Relaxed structures: amorphous SiO2/HfO2 with an oxide layer of 75% Li and 25% Bi

Each slab has the added oxide between SiO2 below and HfO2 above. Learned potentials melted, quenched and relaxed it. DFT then relaxed only its middle, for up to 12 steps.

A slab (Bi2Hf24Li6O102Si24), relaxed in r2SCAN:
158
Lattice="10.5 0 0 0 10.5 0 0 0 28" pbc="T T F"
O 0.847 8.879 5.229
O 0.932 1.259 5.445
O 0.265 6.257 5.556
O 2.784 7.264 5.571
Si 1.23 7.497 5.999
O 1.045 3.868 6.15
Si 0.783 10.255 6.08
O 8.918 4.305 6.218
O 5.348 8.243 6.181
O 4.71 5.647 6.309
Si 4.135 7.156 6.428
Si 10.377 4.962 6.463
Si 1.398 2.364 6.574
O 9.794 10.191 6.676
O 8.168 1.87 6.8
O 2.973 2.084 6.875
O 4.761 0.127 6.966
O 6.418 3.913 6.996
O 2.071 10.156 7.098
Si 7.937 3.423 7.173
Si 5.804 9.42 7.249
O 7.31 9.97 7.181
Si 8.584 0.428 7.423
Si 3.33 0.616 7.505
Si 5.347 4.935 7.625
O 1.03 7.616 7.629
O 0.608 2.029 7.955
O 10.328 5.417 8.025
O 3.703 7.353 7.987
O 4.253 4.157 8.534
O 5.888 6.121 8.647
O 8.192 3.64 8.746
Si 0.256 6.779 8.794
O 5.713 8.797 8.753
O 9.165 0.664 8.945
Si 4.938 7.411 9.044
O 3.46 0.611 9.112
Si 10.485 1.572 9.424
O 9.499 7.546 9.423
O 1.344 6.597 10.035
Si 4.91 3.74 10.052
O 0.561 0.275 10.266
O 9.948 2.784 10.286
Si 8.079 3.413 10.333
O 6.442 4.127 10.32
O 4.954 2.162 10.352
Li 8.167 6.429 10.375
Si 3.943 0.954 10.608
O 4.706 7.473 10.655
Bi 9.156 9.578 10.723
O 3.826 4.408 11.061
O 4.811 10.141 11.124
O 7.714 2.083 11.224
O 8.613 4.681 11.266
O 2.587 8.697 11.335
Si 1.739 7.283 11.433
Si 4.21 8.727 11.586
O 2.831 1.262 11.695
Li 1.627 10.408 11.668
O 8.372 7.488 11.943
O 0.437 7.872 12.246
O 2.606 6.309 12.359
O 9.236 0.315 12.528
Li 2.007 2.653 12.491
Si 3.542 4.978 12.543
Si 8.325 1.645 12.69
Si 8.877 4.466 12.847
Si 9.596 7.163 12.879
O 9.306 2.949 13.198
O 4.992 5.403 13.173
O 10.002 5.593 13.192
O 4.492 8.6 13.188
O 2.807 3.965 13.522
O 7.134 1.596 13.739
O 7.554 4.864 13.713
Li 5.332 1.922 13.896
O 6.914 9.238 13.86
Si 6.067 5.042 14.307
Si 5.355 9.459 14.266
O 9.325 7.732 14.385
O 4.715 0.319 14.806
O 5.633 3.739 15.184
Li 2.654 4.792 15.186
Hf 7.548 7.978 15.186
O 6.161 6.364 15.284
Li 7.416 2.089 15.424
O 2.814 6.82 15.546
O 5.551 8.741 15.813
Bi 0.724 6.872 15.997
O 1.261 4.668 16.587
Hf 4.438 7.088 16.707
O 0.775 8.995 16.742
O 8.419 9.036 16.668
O 8.798 1.784 16.847
O 8.926 5 16.82
O 6.131 1.628 16.866
O 0.791 1.682 16.889
O 3.554 1.754 16.866
Hf 4.731 0.041 16.994
O 3.96 5.08 16.963
O 3.488 8.889 17.035
Hf 4.893 3.298 17.069
Hf 10.13 0.039 17.251
Hf 10.223 3.449 17.272
O 6.475 7 17.804
O 1.194 6.859 18.167
O 6.445 3.701 18.276
Hf 7.748 5.347 18.343
Hf 2.215 1.712 18.435
Hf 7.486 1.744 18.367
Hf 2.37 5.135 18.358
Hf 2.096 8.731 18.426
O 6.239 10.174 18.351
Hf 7.529 8.642 18.455
O 3.572 0.085 18.849
O 1.077 3.487 18.779
O 3.643 6.957 18.757
O 0.993 10.484 18.761
O 8.809 10.491 18.842
O 3.643 3.395 18.855
O 8.883 3.421 18.889
O 8.793 7.016 18.936
O 2.454 1.731 20.518
O 7.701 1.729 20.514
O 2.449 5.223 20.52
O 7.698 5.223 20.522
O 2.452 8.722 20.521
O 7.7 8.72 20.52
O 4.978 1.724 20.71
O 10.226 1.726 20.715
O 4.975 5.223 20.717
O 10.224 5.225 20.723
O 4.976 8.723 20.715
O 10.226 8.722 20.718
Hf 3.86 3.474 21.003
Hf 9.111 3.474 21.007
Hf 3.861 6.972 21.004
Hf 9.111 6.974 21.01
Hf 3.864 10.475 21.004
Hf 9.114 10.474 21.001
Hf 1.198 1.725 22.102
Hf 6.448 1.725 22.098
Hf 1.197 5.223 22.107
Hf 6.446 5.223 22.105
Hf 1.197 8.722 22.105
Hf 6.446 8.722 22.103
O 0.049 3.472 22.534
O 2.489 3.474 22.476
O 5.299 3.473 22.528
O 7.74 3.473 22.479
O 0.048 6.976 22.538
O 2.488 6.973 22.475
O 5.298 6.974 22.53
O 7.738 6.974 22.48
O 0.051 10.475 22.528
O 2.491 10.476 22.474
O 5.301 10.476 22.528
O 7.74 10.477 22.468
